Relaxed structures: amorphous Ga8Te56Se36

A learned potential made each cell by melting and quenching, and DFT then relaxed it at 0 K.

A cell of the glass, with its volume free (8 Ga, 36 Se and 56 Te atoms), relaxed in r2SCAN+rVV10:
100
Lattice="14.9065 0 0 0 14.9065 0 0 0 14.9065" pbc="T T T"
Te 6.124 10.024 0.111
Se 3.387 2.576 0.193
Se 8.525 5.076 0.155
Te 10.839 14.139 0.234
Te 14.225 7.555 0.529
Te 1.452 13.86 0.518
Se 7.051 1.119 0.967
Ga 5.654 3.042 1.044
Te 14.744 4.13 1.03
Te 10.202 10.922 1
Te 13.87 1.456 1.286
Se 4.772 6.532 1.296
Te 8.456 7.378 1.261
Te 7.841 12.122 1.99
Te 5.229 14.503 1.959
Se 11.706 6.108 2.48
Te 4.189 8.611 2.697
Se 3.086 12.362 2.84
Te 13.877 12.609 2.79
Te 9.751 2.71 2.854
Se 13.747 8.498 2.964
Se 5.518 4.068 3.228
Te 0.617 10.294 3.246
Te 11.519 11.367 3.49
Te 2.686 1.335 3.563
Te 0.39 4.615 3.728
Se 8.075 6.961 3.746
Se 12.071 2.136 3.756
Te 9.263 13.745 3.91
Ga 12.659 4.514 4.006
Ga 10.407 6.69 4.439
Te 6.603 14.377 4.675
Se 6.318 2.421 4.776
Te 2.93 13.729 4.939
Te 3.154 7.582 5
Se 6.146 11.651 5.008
Te 0.346 1.711 5.079
Te 8.614 9.861 5.245
Te 8.724 3.489 5.381
Se 11.3 4.984 5.961
Se 10.679 8.492 6.073
Te 0.169 13.95 6.102
Te 14.186 10.263 6.199
Te 14.481 7.527 6.393
Te 10.527 1.117 6.659
Se 5.032 7.604 6.77
Te 3.254 11.114 6.764
Te 9.087 12.001 7.041
Te 12.193 13.68 7.088
Te 5.53 5.147 7.255
Te 5.909 11.865 7.566
Se 3.038 4.674 7.948
Se 3.124 0.733 8.061
Se 1.342 7.815 8.145
Te 6.116 0.774 8.303
Te 9.606 6.816 8.334
Se 1.697 11.993 8.529
Se 13.097 10.162 8.623
Te 8.949 0.111 8.829
Se 0.09 3.783 8.811
Te 7.703 8.686 9.018
Ga 2.162 2.616 9.223
Te 11.732 3.246 9.221
Te 8.818 3.176 9.381
Te 9.453 10.708 9.533
Te 13.729 14.229 9.467
Ga 2.963 13.79 9.616
Te 14.784 8.806 10.035
Se 13.119 6.862 10.331
Ga 3.293 5.141 10.406
Se 5.526 5.98 10.491
Se 8.921 5.47 10.627
Se 4.979 12.942 10.589
Te 6.173 2.1 10.758
Ga 14.815 5.143 10.853
Te 11.844 0.686 10.982
Se 4.277 9.234 10.977
Se 2.882 2.987 11.436
Se 1.367 14.149 11.415
Se 1.719 6.62 11.454
Te 11.56 4.592 11.781
Te 7.845 0.02 11.921
Se 1.419 11.832 11.913
Ga 3.828 11.38 11.992
Se 12.442 9.758 12.43
Te 9.359 2.315 12.515
Se 9.032 8.408 12.509
Te 10.628 13.355 12.459
Se 13.929 3.778 12.613
Te 5.222 7.494 12.581
Te 8.164 10.718 13.182
Te 11.22 7.993 13.886
Se 14.842 0.49 14.001
Se 6.411 4.533 14.172
Te 3.082 6.529 14.201
Te 13.462 11.249 14.199
Te 3.757 0.181 14.361
Se 4.188 11.567 14.373
Te 0.824 9.644 14.492
Te 11.351 1.932 14.691

A cell of the glass, with its volume free (8 Ga, 36 Se and 56 Te atoms), relaxed in r2SCAN+rVV10:
100
Lattice="14.9482 0 0 0 14.9482 0 0 0 14.9482" pbc="T T T"
Te 6.58 5.461 0.037
Se 9.132 5.924 0.128
Te 2.876 12.184 0.057
Te 2.907 0.168 0.704
Te 2.612 9.003 0.676
Te 14.504 14.614 0.949
Te 5.762 0.291 0.979
Te 14.889 3.23 1.002
Te 9.817 10.459 1.116
Te 2.714 3.151 1.252
Te 6.147 11.868 1.315
Te 6.093 9.046 1.481
Se 8.901 1.206 1.596
Se 11.558 12.919 1.815
Te 9.11 7.466 2.219
Te 9.127 3.474 2.803
Se 11.452 6.608 2.839
Ga 10.325 14.694 2.94
Se 2.347 9.043 3.229
Se 0.426 13.621 3.237
Se 5.508 6.416 3.419
Te 2.507 6.463 3.408
Se 13.744 9.917 3.425
Te 5.51 3.877 3.544
Se 14.765 6.425 3.591
Se 12.215 1.169 3.681
Te 13.983 4.009 3.698
Ga 12.081 11.55 3.759
Te 4.021 0.09 4.02
Ga 12.042 8.486 4.206
Se 4.101 12.496 4.216
Te 2.795 3.387 4.254
Se 10.174 10.066 4.541
Se 8.879 13.683 4.529
Ga 13.797 14.581 4.782
Te 6.255 10.038 4.996
Se 8.936 2.702 5.197
Ga 11.246 2.319 5.643
Te 7.146 7.51 5.627
Te 1.901 12.179 5.645
Se 12.619 12.721 5.799
Ga 10.432 13.622 6.319
Se 12.654 4.107 6.388
Se 14.771 0.952 6.525
Se 12.56 7.525 6.507
Te 4.985 0.769 6.557
Se 2.747 8.156 6.671
Se 2.975 3.764 6.999
Se 6.912 4.43 6.999
Te 10.585 5.871 7.035
Ga 10.191 10.166 6.987
Te 7.03 13.813 7.188
Te 4.641 5.619 7.329
Se 0.589 8.76 7.313
Se 10.861 0.779 7.494
Te 5.3 10.99 7.507
Te 2.304 14.238 7.793
Te 8.787 8.159 7.924
Se 12.336 9.422 7.866
Se 9.535 12.217 8.035
Ga 13.18 0.495 8.275
Se 4.201 8.85 8.402
Te 0.285 12.187 8.397
Te 7.037 2.575 8.715
Te 0.296 3.424 9.277
Te 0.378 7.189 9.371
Se 13.258 13.325 9.467
Se 6.19 14.145 9.63
Te 2.542 1.863 9.763
Te 3.951 12.915 9.789
Te 9.362 3.268 9.983
Se 13.349 2.014 10.147
Te 7.077 10.046 10.313
Te 4.217 5.629 10.422
Te 10.056 0.155 10.937
Te 6.834 6.312 10.986
Se 11.093 10.894 11.032
Se 14.676 8.948 11.084
Te 1.63 10.599 11.252
Se 10.133 7.236 11.5
Se 12.379 4.606 12.171
Te 9.253 9.475 12.247
Te 8.023 4.089 12.352
Se 3.449 9.114 12.41
Te 5.309 10.89 12.353
Te 2.442 0.971 12.46
Te 0.679 4.972 12.472
Te 11.006 12.907 12.574
Te 4.771 2.379 12.772
Te 3.426 5.126 13.222
Te 6.505 14.866 13.28
Te 9.763 1.314 13.442
Te 11.974 6.816 13.53
Te 6.281 7.941 13.739
Te 12.228 2.629 13.82
Te 0.32 12.647 14.045
Te 8.273 12.317 14.323
Se 11.597 9.686 14.559
Se 0.249 8.882 14.797
Te 14.895 6.194 14.947

A cell of the glass, with its volume free (8 Ga, 36 Se and 56 Te atoms), relaxed in r2SCAN+rVV10:
100
Lattice="14.9261 0 0 0 14.9261 0 0 0 14.9261" pbc="T T T"
Se 8.626 6.34 0.043
Te 13.445 3.994 0.192
Se 1.89 5.419 0.468
Te 4.667 4.951 0.573
Te 13.337 11.796 0.681
Se 6.557 10.869 0.919
Te 2.961 1.27 1.032
Se 7.585 4.449 1.02
Te 6.157 13.738 0.961
Se 10.359 9.697 1.336
Te 1.536 7.811 1.351
Te 0.832 12.816 1.529
Te 11.876 5.835 1.646
Se 5.88 1.441 1.72
Te 9.252 13.713 1.746
Se 3.919 8.481 1.868
Ga 8.657 11.165 2.258
Se 11.862 13.662 2.605
Se 7.509 7.808 2.776
Te 14.254 1.224 3.224
Ga 7.425 5.492 3.242
Se 1.237 10.701 3.184
Te 4.822 12.762 3.246
Te 0.408 3.964 3.309
Te 10.572 8.279 3.46
Se 13.178 8.301 3.604
Te 2.267 0.694 3.71
Se 11.687 2.399 3.708
Se 5.038 5.009 3.841
Ga 3.867 7.195 3.921
Te 12.416 4.802 4.223
Te 6.171 1.558 4.295
Te 1.341 6.724 4.375
Se 8.189 10.946 4.614
Te 14.171 10.398 4.735
Se 2.287 3.044 4.812
Se 8.854 4.5 4.833
Te 6.896 13.829 4.764
Ga 7.138 8.788 4.931
Te 11.597 12.759 4.981
Se 9.926 14.579 5.623
Se 4.832 8.483 5.675
Ga 11.524 1.386 6.011
Se 5.251 4.875 6.237
Te 4.082 11.236 6.183
Se 1.488 13.791 6.298
Se 13.807 0.723 6.484
Ga 7.585 5.507 6.597
Se 8.244 7.802 6.861
Se 3.74 13.792 6.907
Se 10.675 2.997 7.513
Te 6.663 2.257 7.629
Te 0.252 3.645 7.747
Te 1.78 9.392 7.746
Te 11.333 10.02 7.707
Te 6.488 11.225 7.722
Se 1.52 5.932 7.908
Te 14.923 12.199 8.03
Te 14.559 7.851 8.665
Se 7.559 4.393 8.761
Te 6.143 8.749 8.938
Te 13.554 14.78 8.935
Te 1.901 1.509 9.038
Se 11.155 14.063 9.024
Ga 10.062 1.31 9.128
Se 7.791 0.532 9.178
Se 13.276 10.299 9.355
Te 9.401 10.882 9.431
Te 12.961 3.359 9.633
Te 3.704 5.904 9.747
Te 2.411 11.041 9.97
Te 3.753 14.029 10
Te 4.389 2.18 10.158
Te 8.704 8.423 10.626
Se 10.616 2.524 11.167
Te 4.612 9.69 11.252
Te 6.131 5.988 11.525
Se 11.368 8.389 11.574
Se 14.329 3.041 11.853
Te 2.088 5.606 11.936
Te 6.57 11.913 11.922
Te 0.656 7.956 12.201
Te 8.776 14.133 12.158
Se 13.023 14.302 12.255
Te 6.819 3.018 12.419
Se 1.42 0.652 12.531
Ga 12.463 1.681 12.557
Te 3.325 13.777 12.741
Te 4.043 2.468 12.906
Te 11.183 10.73 12.884
Te 9.677 5.069 12.986
Te 13.986 10.766 13.016
Te 12.126 6.31 13.164
Te 7.664 10.064 13.63
Se 7.761 0.919 13.742
Te 5.193 7.111 13.896
Te 2.127 9.547 13.907
Te 11.101 13.683 13.884
Se 11.76 2.104 14.839
Te 0.319 0.676 14.918

A cell of the glass, with its volume free (8 Ga, 36 Se and 56 Te atoms), relaxed in r2SCAN+rVV10:
100
Lattice="14.9526 0 0 0 14.9526 0 0 0 14.9526" pbc="T T T"
Te 3.142 6.643 0.179
Te 2.435 10.633 0.265
Te 1.685 1.909 0.532
Te 12.608 12.186 0.494
Te 9.953 2.018 0.797
Te 11.595 9.113 0.879
Te 5.664 12.299 0.909
Te 8.342 13.078 0.925
Se 9.687 6.328 1.238
Te 5.053 8.098 1.628
Se 6.273 1.851 1.681
Te 7.709 4.674 1.848
Te 12.339 1.102 1.877
Ga 8.242 0.604 2.236
Se 13.655 4.233 2.182
Se 3.259 4.048 2.281
Te 14.753 6.562 2.289
Te 0.618 10.009 2.291
Te 0.628 13.832 2.404
Se 9.261 11.352 2.665
Se 4.804 0.272 2.797
Te 11.441 12.447 3.446
Te 12.177 8.252 3.517
Te 2.97 12.969 3.664
Te 3.507 6.026 3.974
Se 9.582 8.356 3.983
Te 2.508 2.302 4.086
Ga 12.639 4.115 4.358
Se 14.089 14.431 4.42
Se 8.501 0.122 4.51
Se 10.753 2.667 4.513
Te 8.659 4.179 4.549
Te 2.299 9.943 4.511
Se 5.888 11.915 4.557
Ga 6.271 14.337 4.588
Se 6.567 8.39 4.916
Te 5.883 5.968 5.444
Te 1.256 4.412 5.494
Se 12.241 6.223 5.478
Ga 9.789 6.488 5.502
Se 14.105 2.789 5.83
Te 0.772 7.953 5.794
Se 10.884 12.411 6.015
Te 14.848 12.671 6.136
Te 2.465 13.848 6.379
Te 5.252 2.589 6.496
Te 10.853 9.982 6.709
Se 5.385 14.932 6.787
Te 5.281 11.694 7.031
Ga 7.158 8.492 7.279
Te 14.151 9.458 7.571
Se 9.019 7.009 7.677
Se 6.986 3.485 7.908
Se 7.47 10.774 7.993
Te 11.81 0.447 8.091
Ga 13.011 2.786 8.073
Te 1.849 10.302 8.34
Te 2.93 2.47 8.451
Se 11.287 4.382 8.486
Te 12.812 6.45 8.509
Se 5.27 7.513 8.563
Se 7.524 14.527 9.043
Se 11.743 10.809 9.05
Te 13.964 13.947 9.061
Se 2.384 5.999 9.445
Te 2.943 14.769 9.514
Se 14.802 2.926 9.694
Te 4.927 9.679 10.04
Te 1.603 12.054 10.403
Ga 5.564 14.813 10.435
Te 3.921 4.128 10.453
Se 8.281 4.875 10.468
Te 10.455 9.183 10.687
Te 9.216 13.659 10.748
Te 7.2 7.103 10.813
Te 12.549 7.311 11.119
Se 0.837 6.119 11.219
Te 13.123 2.099 11.415
Te 0.965 8.677 11.548
Se 13.46 14.048 11.633
Se 13.455 11.542 11.765
Te 5.216 12.54 11.803
Se 5.441 1.797 11.871
Se 9.58 2.383 12.027
Te 7.797 11.575 11.978
Ga 7.354 3.276 12.065
Se 3.488 8.894 12.059
Te 5.021 6.312 12.949
Se 8.874 7.877 12.931
Te 11.349 11.072 13.069
Te 9.464 0.246 13.369
Te 13.724 3.896 13.418
Se 1.293 3.657 13.597
Te 10.158 5.86 13.766
Se 6.436 4.434 14.047
Te 1.285 12.823 13.951
Te 3.132 14.899 14.156
Te 6.368 9.764 14.811
Te 13.839 7.72 14.872
Se 13.243 14.741 14.893

A cell of the glass, with its volume free (8 Ga, 36 Se and 56 Te atoms), relaxed in r2SCAN+rVV10:
100
Lattice="14.9946 0 0 0 14.9946 0 0 0 14.9946" pbc="T T T"
Te 12.614 0.228 0.142
Te 0.827 7.826 0.213
Se 7.288 8.686 0.241
Se 8.27 13.002 0.279
Se 11.736 3.776 0.367
Se 6.235 5.498 0.536
Te 0.342 5.174 0.701
Ga 6.426 14.489 0.811
Se 7.483 1.662 0.949
Se 3.548 2.717 0.939
Se 8.558 5.379 0.972
Se 2.351 11.42 1.232
Ga 5.774 3.31 1.431
Te 6.406 10.824 1.448
Se 11.113 7.51 1.495
Ga 3.293 13.656 1.568
Te 13.419 8.666 1.865
Te 14.834 12.233 1.963
Te 11.83 13.175 2.057
Ga 11.794 5.26 2.22
Te 4.186 9.35 2.617
Te 1.176 14.906 2.66
Se 5.333 13.673 2.854
Se 3.029 5.684 3.055
Te 11.337 0.659 3.342
Ga 8.439 5.146 3.349
Te 9.165 9.841 3.299
Te 14.036 5.899 3.442
Se 6.419 3.78 3.776
Se 10.523 3.942 3.828
Se 8.842 0.607 3.871
Se 5.993 8.069 4.048
Ga 5.116 5.794 4.189
Te 2.127 7.763 4.249
Te 11.614 10.114 4.516
Te 1.261 3.246 4.806
Te 7.652 11.65 4.833
Te 2.349 0.554 5.109
Se 8.574 6.689 5.164
Te 3.481 12.688 5.322
Te 13.593 3.019 5.52
Te 12.635 7.056 5.736
Ga 10.544 5.479 5.755
Se 0.346 10.05 5.871
Te 13.227 0.371 6.166
Te 5.866 14.03 6.206
Te 8.878 0.436 6.48
Te 4.932 2.854 6.512
Te 4.259 8.508 6.467
Se 11.142 11.688 6.484
Se 4.86 5.528 6.6
Se 0.269 12.157 6.955
Te 8.777 10.922 7.244
Te 8.374 3.05 7.356
Te 1.885 5.058 7.475
Se 0.125 8.433 7.578
Se 10.668 4.124 7.74
Se 2.513 12.371 7.706
Se 14.891 0.233 8.126
Se 7.718 7.663 8.418
Se 6.103 9.361 8.44
Te 3.176 2.883 8.65
Te 2.446 8.152 8.708
Te 5.768 12.965 8.728
Te 14.789 3.982 9.136
Se 11.222 13.853 9.106
Te 6.577 5.687 9.562
Se 13.842 6.277 9.667
Te 8.928 0.419 9.798
Se 10.779 8.583 10.083
Te 13.359 14.57 10.198
Te 4.259 14.91 10.194
Te 6.294 1.832 10.326
Te 1.046 11.036 10.421
Se 9.607 10.742 10.522
Se 13.554 11.248 10.805
Te 12.29 2.378 10.994
Te 8.068 13.262 11.345
Te 11.119 5.088 11.419
Te 0.104 7.155 11.838
Te 4.538 8.274 11.786
Te 12.498 9.095 11.875
Se 2.834 1.813 12.031
Te 2.03 5.035 11.966
Se 7.997 9.939 12.024
Te 7.373 5.938 12.175
Se 8.978 3.973 12.409
Te 0.787 0.049 12.761
Te 4.421 10.832 12.803
Te 6.799 1.804 13.2
Te 14.155 2.281 13.17
Te 1.704 11.199 13.176
Se 13.418 13.539 13.39
Te 9.743 14.037 13.471
Te 12.966 5.415 13.758
Te 3.428 6.598 13.77
Ga 4.261 1.619 13.943
Te 9.441 9.264 14.093
Se 4.392 14.175 14.423
Te 13.238 10.843 14.983

A cell of the glass, with its volume free (8 Ga, 36 Se and 56 Te atoms), relaxed in r2SCAN+rVV10:
100
Lattice="14.8748 0 0 0 14.8748 0 0 0 14.8748" pbc="T T T"
Ga 3.998 3.242 0.159
Te 10.398 8.207 0.263
Te 0.041 9.807 0.341
Se 7.196 5.578 0.385
Se 7.048 0.972 0.694
Ga 0.304 4.531 0.847
Te 4.352 10.481 0.758
Te 2.752 14.514 0.778
Se 5.429 12.699 0.914
Se 13.079 3.314 1.212
Te 11.912 0.308 1.29
Te 4.789 5.508 1.4
Te 10.825 12.608 1.423
Se 0.253 12.102 1.632
Te 8.73 3.594 1.82
Se 3.679 1.695 2.01
Se 8.084 9.72 2.351
Se 1.623 4.956 2.794
Te 8.203 14.793 2.868
Se 10.131 1.609 3.122
Te 10.387 5.523 3.111
Te 12.061 9.728 3.28
Se 12.557 4.014 3.402
Te 0.044 6.904 3.445
Se 5.628 4.052 3.479
Te 7.794 7.429 3.632
Te 1.803 9.019 3.588
Te 0.048 0.419 3.766
Te 3 12.19 4.002
Te 7.285 11.363 4.098
Te 12.22 12.139 4.605
Te 4.698 14.508 4.585
Te 1.402 2.489 5.072
Te 4.035 5.161 5.2
Te 9.476 12.825 5.244
Te 6.838 1.658 5.349
Te 11.704 7.851 5.276
Te 12.666 0.781 5.557
Te 0.846 12.857 5.566
Te 9.021 8.227 5.948
Ga 2.493 8.914 6.109
Se 4.885 9.255 6.225
Te 9.436 4.042 6.68
Te 6.096 13.405 6.762
Se 13.869 9.672 6.948
Se 1.755 6.739 7.032
Te 5.996 5.665 7.184
Se 1.237 1.791 7.508
Te 5.376 2.959 7.486
Se 3.135 0.304 7.564
Te 1.27 10.776 7.62
Te 10.999 2.077 7.753
Se 12.837 5.972 7.766
Te 4.72 11.213 7.868
Se 13.493 14.639 7.862
Ga 14.5 7.68 8.086
Te 11.426 12.93 8.271
Te 8.512 11.31 8.825
Te 9.421 0.072 9.007
Te 8.38 4.736 9.241
Te 10.225 7.678 9.188
Te 13.869 4.174 9.278
Ga 2.432 7.001 9.372
Se 7.018 2.528 9.531
Se 4.481 8.191 9.826
Se 8.078 8.951 9.76
Te 2.77 14.234 9.954
Se 0.553 8.158 10.219
Se 3.052 4.845 10.447
Te 5.77 13.791 10.463
Te 12.305 11.669 10.575
Te 14.32 13.906 10.842
Te 11.596 3.725 10.896
Se 8.239 12.689 10.933
Te 1.121 1.413 10.96
Te 11.887 7.825 11.432
Te 3.399 10.279 11.431
Ga 4.679 6.449 11.524
Se 7.022 6.091 11.668
Se 5.81 10.588 12.202
Te 12.27 0.141 12.381
Ga 1.936 5.34 12.588
Se 14.439 5.734 12.557
Te 13.435 2.739 12.733
Se 0.085 10.364 12.848
Se 9.099 3.039 12.929
Se 2.662 12.541 12.938
Se 5.143 2.751 13.035
Ga 6.997 4.218 13.161
Te 10.343 10.198 13.152
Te 4.738 13.965 13.221
Te 10.761 6.107 13.264
Te 8.532 0.583 13.504
Se 3.433 6.923 13.528
Se 1.758 3.399 14.106
Se 6.051 9.256 14.128
Se 0.606 0.533 14.517
Te 8.753 12.082 14.538
Te 13.822 13.403 14.719
Se 14.439 6.61 14.779
